Relaxed surfaces of Hf3ZrO (Cm)

Miller indices refer to the conventional cell with roughly a = 10.3 Å, b = 6.5 Å, c = 5.6 Å, beta = 90.1°. A slab's termination, or an adsorbate's site, needn't be the most stable one. Unless it was free, the lattice is the bulk crystal's, which may come from another functional.

A (001) slab (24 Hf, 8 O and 8 Zr atoms), relaxed in r2SCAN with the first 20 atoms held:
40
Lattice="6.0555 0 0 -0.8001 10.9113 0 0 0 26.237" pbc="T T F"
Hf 0.006 0.004 11.218
Zr 4.308 2.707 11.206
Hf 2.633 5.459 11.218
Zr 0.88 8.162 11.206
Hf 1.305 2.716 12.157
Hf 5.641 5.453 12.157
Hf 3.933 8.172 12.157
Hf 2.213 10.909 12.157
O 1.03 0.647 13.112
O 3.273 2.056 13.125
O 3.657 6.103 13.112
O -0.155 7.512 13.125
Hf 5.18 1.352 13.962
Hf 3.466 4.08 13.962
Hf 1.752 6.808 13.962
Hf 0.039 9.536 13.962
Hf 2.148 1.349 14.96
Zr 0.451 4.088 15.014
Hf 4.775 6.805 14.96
Zr 3.079 9.544 15.014
O 3.476 2.184 7.74
O 0.048 7.639 7.74
Hf 5.191 1.337 8.443
Hf 3.457 4.097 8.444
Hf 1.763 6.793 8.443
Hf 0.029 9.552 8.444
Hf 2.146 1.348 9.197
Hf 4.774 6.804 9.197
Zr 0.424 4.071 9.474
Zr 3.052 9.527 9.474
Zr 4.282 2.692 16.723
Zr 0.855 8.148 16.723
Hf 2.607 5.444 16.967
Hf 5.234 10.899 16.967
Hf 1.286 2.718 17.739
Hf 5.634 5.437 17.74
Hf 3.914 8.173 17.739
Hf 2.206 10.892 17.74
O 1.293 0.813 18.451
O 3.92 6.269 18.451

A (001) slab with CO added as an adsorbate (1 C, 24 Hf, 9 O and 8 Zr atoms), relaxed in r2SCAN with the first 30 atoms held:
42
Lattice="6.0555 0 0 -0.8001 10.9113 0 0 0 26.237" pbc="T T F"
O 3.476 2.184 6.49
O 0.048 7.639 6.49
Hf 5.191 1.337 7.193
Hf 3.457 4.097 7.194
Hf 1.763 6.793 7.193
Hf 0.029 9.552 7.194
Hf 2.146 1.348 7.947
Hf 4.774 6.804 7.947
Zr 0.424 4.071 8.224
Zr 3.052 9.527 8.224
Hf 0.006 0.004 9.968
Zr 4.308 2.707 9.956
Hf 2.633 5.459 9.968
Zr 0.88 8.162 9.956
Hf 1.305 2.716 10.907
Hf 5.641 5.453 10.907
Hf 3.933 8.172 10.907
Hf 2.213 10.909 10.907
O 1.03 0.647 11.862
O 3.273 2.056 11.875
O 3.657 6.103 11.862
O -0.155 7.512 11.875
Hf 5.18 1.352 12.712
Hf 3.466 4.08 12.712
Hf 1.752 6.808 12.712
Hf 0.039 9.536 12.712
Hf 2.148 1.349 13.71
Hf 4.775 6.805 13.71
Zr 0.451 4.088 13.764
Zr 3.079 9.544 13.764
Zr 4.371 2.601 15.481
Hf 2.604 5.556 15.467
Zr 0.865 8.178 15.728
Hf -0.776 10.896 15.707
Hf 1.556 2.772 16.53
Hf 3.903 8.224 16.474
Hf 2.235 10.867 16.466
Hf 5.391 5.401 16.565
C 3.416 4.143 16.868
O 1.294 0.873 17.156
O -0.472 7.302 17.21
O 4.592 3.742 17.533

A (001) slab with CO added as an adsorbate (1 C, 24 Hf, 9 O and 8 Zr atoms), relaxed in r2SCAN with the first 30 atoms held:
42
Lattice="6.0555 0 0 -0.8001 10.9113 0 0 0 26.237" pbc="T T F"
O 1.293 0.813 6.536
O 3.92 6.269 6.536
Hf 1.286 2.718 7.248
Hf 5.634 5.437 7.247
Hf 3.914 8.173 7.248
Hf 2.206 10.892 7.247
Hf 2.607 5.444 8.02
Hf 5.234 10.899 8.02
Zr 4.282 2.692 8.264
Zr 0.855 8.148 8.264
Hf 2.148 1.349 10.027
Zr 0.451 4.088 9.973
Hf 4.775 6.805 10.027
Zr 3.079 9.544 9.973
Hf 5.18 1.352 11.025
Hf 3.466 4.08 11.025
Hf 1.752 6.808 11.025
Hf 0.039 9.536 11.025
O 1.03 0.647 11.875
O 3.273 2.056 11.862
O 3.657 6.103 11.875
O -0.155 7.512 11.862
Hf 1.305 2.716 12.83
Hf 5.641 5.453 12.83
Hf 3.933 8.172 12.83
Hf 2.213 10.909 12.83
Hf 0.006 0.004 13.769
Zr 4.308 2.707 13.781
Hf 2.633 5.459 13.769
Zr 0.88 8.162 13.781
Zr 0.486 3.987 15.548
Hf 4.754 6.912 15.562
Hf 2.178 1.349 15.752
Zr 3.058 9.552 15.79
Hf 5.215 1.324 16.519
Hf 0.029 9.615 16.536
Hf 3.715 4.156 16.605
Hf 1.513 6.768 16.635
C 5.586 5.516 16.96
O 3.471 2.245 17.192
O 1.703 8.673 17.263
O 0.712 5.107 17.61

A (001) slab (24 Hf, 8 O and 8 Zr atoms), relaxed in r2SCAN with the first 30 atoms held:
40
Lattice="6.0555 0 0 -0.8001 10.9113 0 0 0 26.237" pbc="T T F"
O 3.476 2.184 6.49
O 0.048 7.639 6.49
Hf 5.191 1.337 7.193
Hf 3.457 4.097 7.194
Hf 1.763 6.793 7.193
Hf 0.029 9.552 7.194
Hf 2.146 1.348 7.947
Hf 4.774 6.804 7.947
Zr 0.424 4.071 8.224
Zr 3.052 9.527 8.224
Hf 0.006 0.004 9.968
Zr 4.308 2.707 9.956
Hf 2.633 5.459 9.968
Zr 0.88 8.162 9.956
Hf 1.305 2.716 10.907
Hf 5.641 5.453 10.907
Hf 3.933 8.172 10.907
Hf 2.213 10.909 10.907
O 1.03 0.647 11.862
O 3.273 2.056 11.875
O 3.657 6.103 11.862
O -0.155 7.512 11.875
Hf 5.18 1.352 12.712
Hf 3.466 4.08 12.712
Hf 1.752 6.808 12.712
Hf 0.039 9.536 12.712
Hf 2.148 1.349 13.71
Hf 4.775 6.805 13.71
Zr 0.451 4.088 13.764
Zr 3.079 9.544 13.764
Zr 4.295 2.689 15.496
Hf 2.617 5.458 15.469
Zr 0.878 8.14 15.695
Hf 5.243 10.909 15.686
Hf 1.294 2.717 16.5
Hf 5.623 5.437 16.501
Hf 3.941 8.171 16.491
Hf 2.192 10.885 16.487
O 1.282 0.815 17.206
O -0.469 7.296 17.267

A (001) slab with CO added as an adsorbate (1 C, 24 Hf, 9 O and 8 Zr atoms), relaxed in r2SCAN with the first 22 atoms held:
42
Lattice="6.0555 0 0 -0.8001 10.9113 0 0 0 26.237" pbc="T T F"
O 3.476 2.184 6.49
O 0.048 7.639 6.49
Hf 5.191 1.337 7.193
Hf 3.457 4.097 7.194
Hf 1.763 6.793 7.193
Hf 0.029 9.552 7.194
Hf 2.146 1.348 7.947
Hf 4.774 6.804 7.947
Zr 0.424 4.071 8.224
Zr 3.052 9.527 8.224
Hf 0.006 0.004 9.968
Zr 4.308 2.707 9.956
Hf 2.633 5.459 9.968
Zr 0.88 8.162 9.956
Hf 1.305 2.716 10.907
Hf 5.641 5.453 10.907
Hf 3.933 8.172 10.907
Hf 2.213 10.909 10.907
O 1.03 0.647 11.862
O 3.273 2.056 11.875
O 3.657 6.103 11.862
O -0.155 7.512 11.875
Hf 5.198 1.372 12.707
Hf 1.75 6.797 12.696
Hf 0.042 9.542 12.738
Hf 3.476 4.087 12.76
Hf 2.151 1.355 13.689
Hf 4.778 6.822 13.686
Zr 0.449 4.096 13.799
Zr 3.078 9.529 13.829
Hf 6.039 0.11 15.467
Zr 0.935 8.053 15.489
Zr 4.295 2.721 15.738
Hf 2.653 5.449 15.709
Hf 1.28 2.774 16.477
Hf -0.391 5.416 16.474
Hf 4.184 8.239 16.546
Hf 1.963 10.852 16.572
C -0.016 9.608 16.874
O 2.963 1.845 17.21
O 3.921 6.332 17.155
O 1.156 9.198 17.542

A (001) slab with CO added as an adsorbate (1 C, 24 Hf, 9 O and 8 Zr atoms), relaxed in r2SCAN with the first 22 atoms held:
42
Lattice="6.0555 0 0 -0.8001 10.9113 0 0 0 26.237" pbc="T T F"
O 1.293 0.813 6.536
O 3.92 6.269 6.536
Hf 1.286 2.718 7.248
Hf 5.633 5.437 7.247
Hf 3.914 8.173 7.248
Hf 2.206 10.892 7.247
Hf 2.607 5.444 8.02
Hf 5.234 10.899 8.02
Zr 4.282 2.692 8.264
Zr 0.855 8.148 8.264
Hf 2.148 1.349 10.027
Zr 0.451 4.088 9.973
Hf 4.775 6.805 10.027
Zr 3.079 9.544 9.973
Hf 5.18 1.352 11.025
Hf 3.466 4.08 11.025
Hf 1.752 6.808 11.025
Hf 0.039 9.536 11.025
O 1.03 0.647 11.875
O 3.273 2.056 11.862
O 3.657 6.103 11.875
O -0.155 7.512 11.862
Hf 1.293 2.726 12.782
Hf 3.918 8.19 12.819
Hf 3.007 0.017 12.889
Hf 5.631 5.461 12.853
Zr 4.311 2.733 13.738
Zr 0.888 8.177 13.745
Hf 6.053 0.021 13.802
Hf 2.645 5.453 13.826
Zr 0.483 3.975 15.539
Hf 4.769 6.931 15.555
Hf 2.174 1.36 15.748
Zr 3.063 9.551 15.801
Hf 5.212 1.326 16.518
Hf 0.034 9.623 16.536
Hf 3.724 4.177 16.605
Hf 1.517 6.769 16.622
C 5.591 5.513 16.95
O 3.469 2.26 17.174
O 1.709 8.675 17.259
O 0.725 5.107 17.593

A (001) slab (24 Hf, 8 O and 8 Zr atoms), relaxed in r2SCAN with the first 22 atoms held:
40
Lattice="6.0555 0 0 -0.8001 10.9113 0 0 0 26.237" pbc="T T F"
O 3.476 2.184 6.49
O 0.048 7.639 6.49
Hf 5.191 1.337 7.193
Hf 3.457 4.097 7.194
Hf 1.763 6.793 7.193
Hf 0.029 9.552 7.194
Hf 2.146 1.348 7.947
Hf 4.774 6.804 7.947
Zr 0.424 4.071 8.224
Zr 3.052 9.527 8.224
Hf 0.006 0.004 9.968
Zr 4.308 2.707 9.956
Hf 2.633 5.459 9.968
Zr 0.88 8.162 9.956
Hf 1.305 2.716 10.907
Hf 5.641 5.453 10.907
Hf 3.933 8.172 10.907
Hf 2.213 10.909 10.907
O 1.03 0.647 11.862
O 3.273 2.056 11.875
O 3.657 6.103 11.862
O -0.155 7.512 11.875
Hf 5.2 1.355 12.732
Hf 1.751 6.814 12.731
Hf 0.048 9.544 12.712
Hf 3.474 4.087 12.757
Hf 2.162 1.338 13.698
Hf 4.776 6.827 13.687
Zr 0.447 4.091 13.755
Zr 3.075 9.536 13.815
Hf 0 0.001 15.473
Zr 0.856 8.147 15.501
Zr 4.31 2.676 15.702
Hf 2.611 5.457 15.683
Hf 1.318 2.721 16.476
Hf 5.622 5.426 16.472
Hf 3.925 8.176 16.518
Hf 2.193 10.893 16.522
O 3.911 6.265 17.195
O 2.956 1.846 17.271

A (100) slab with CO added as an adsorbate (1 C, 24 Hf, 9 O and 8 Zr atoms), relaxed in r2SCAN with the first 20 atoms held:
42
Lattice="5.6246 6.4431 0 -5.6246 6.4431 0 0 0 23.9352" pbc="T T F"
O -3.728 6.443 6.568
O 1.897 6.443 6.568
Hf -2.876 4.846 7.517
Hf 2.748 4.846 7.517
Hf -5.565 6.443 7.536
Hf 0.059 6.443 7.536
Hf -2.876 8.04 7.517
Hf 2.748 8.04 7.517
Zr -0.049 3.222 7.627
Zr -0.049 9.665 7.627
O 1.906 3.222 8.728
O 1.906 9.665 8.728
Hf 0.938 1.616 10.043
Hf 0.938 4.827 10.043
Zr -1.829 6.443 10.037
Zr 3.796 6.443 10.037
Hf 0.938 8.059 10.043
Hf 0.938 11.27 10.043
Hf -1.883 3.222 10.058
Hf -1.883 9.665 10.058
O 1.909 3.202 11.4
O 1.876 9.68 11.372
Hf 0.022 3.219 12.636
Hf 2.768 4.823 12.625
Hf -2.896 4.855 12.647
Hf 2.716 8.032 12.591
Zr -0.043 6.419 12.689
Hf -2.853 8.065 12.733
Hf 0.029 9.692 12.655
Zr 0 0.061 12.753
O 1.903 6.437 13.834
O -3.687 6.474 13.981
Zr -2.017 3.134 15.041
Hf 3.7 6.448 15.109
Hf 0.873 8.049 15.076
Zr -1.788 9.716 15.093
Hf 0.879 11.287 15.141
Hf 1.021 4.925 15.157
Hf -1.869 6.23 15.241
Hf 0.937 1.663 15.304
C -0.086 3.287 16.128
O -0.773 4.508 16.322

A (100) slab with CO added as an adsorbate (1 C, 24 Hf, 9 O and 8 Zr atoms), relaxed in r2SCAN with the first 20 atoms held:
42
Lattice="5.6246 6.4431 0 -5.6246 6.4431 0 0 0 23.9352" pbc="T T F"
O -3.728 6.443 6.568
O 1.897 6.443 6.568
Hf -2.876 4.846 7.517
Hf 2.748 4.846 7.517
Hf -5.565 6.443 7.536
Hf 0.059 6.443 7.536
Hf -2.876 8.04 7.517
Hf 2.748 8.04 7.517
Zr -0.049 3.222 7.627
Zr -0.049 9.665 7.627
O 1.906 3.222 8.728
O 1.906 9.665 8.728
Hf 0.938 1.616 10.043
Hf 0.938 4.827 10.043
Zr -1.829 6.443 10.037
Zr 3.796 6.443 10.037
Hf 0.938 8.059 10.043
Hf 0.938 11.27 10.043
Hf -1.883 3.222 10.058
Hf -1.883 9.665 10.058
O 1.875 3.224 11.382
O 1.888 9.659 11.394
Zr 5.6 6.437 12.644
Hf -2.889 8.036 12.622
Hf 2.749 8.055 12.645
Hf -0.01 3.202 12.685
Hf -2.885 4.797 12.712
Hf 2.727 4.806 12.651
Zr -0.022 6.47 12.659
Hf 0.008 9.686 12.671
O -3.734 6.431 13.923
O 1.873 6.439 13.851
Hf 1.027 1.649 15.138
Hf 0.87 4.89 15.115
Hf -1.795 6.486 15.111
Hf 0.935 8.093 15.112
Zr -1.878 9.66 15.074
Zr -1.823 3.108 15.237
Hf 3.608 6.441 15.16
Hf 0.895 11.388 15.288
C -0.066 0.101 16.231
O -0.766 1.327 16.378

A (001) slab with H added as an adsorbate (1 H, 24 Hf, 8 O and 8 Zr atoms), relaxed in r2SCAN with the first 22 atoms held:
41
Lattice="6.0555 0 0 -0.8001 10.9113 0 0 0 26.237" pbc="T T F"
O 3.476 2.184 6.49
O 0.048 7.639 6.49
Hf 5.191 1.337 7.193
Hf 3.457 4.097 7.194
Hf 1.763 6.793 7.193
Hf 0.029 9.552 7.194
Hf 2.146 1.348 7.947
Hf 4.774 6.804 7.947
Zr 0.424 4.071 8.224
Zr 3.052 9.527 8.224
Hf 0.006 0.004 9.968
Zr 4.308 2.707 9.956
Hf 2.633 5.459 9.968
Zr 0.88 8.162 9.956
Hf 1.305 2.716 10.907
Hf 5.641 5.453 10.907
Hf 3.933 8.172 10.907
Hf 2.213 10.909 10.907
O 1.03 0.647 11.862
O 3.273 2.056 11.875
O 3.657 6.103 11.862
O -0.155 7.512 11.875
Hf 5.182 1.359 12.734
Hf 3.477 4.078 12.731
Hf 1.758 6.82 12.736
Hf 0.046 9.536 12.739
Hf 2.157 1.368 13.687
Hf 4.796 6.804 13.686
Zr 0.495 4.107 13.78
Zr 3.114 9.574 13.769
Zr 4.275 2.712 15.47
Zr 0.854 8.135 15.469
Hf 6.036 0.001 15.731
Hf 2.6 5.438 15.764
Hf 3.929 8.178 16.462
Hf 2.229 10.904 16.46
Hf 1.318 2.757 16.554
Hf -0.394 5.463 16.559
O 1.303 0.827 17.175
O 3.94 6.284 17.226
H 1.382 4.687 17.319
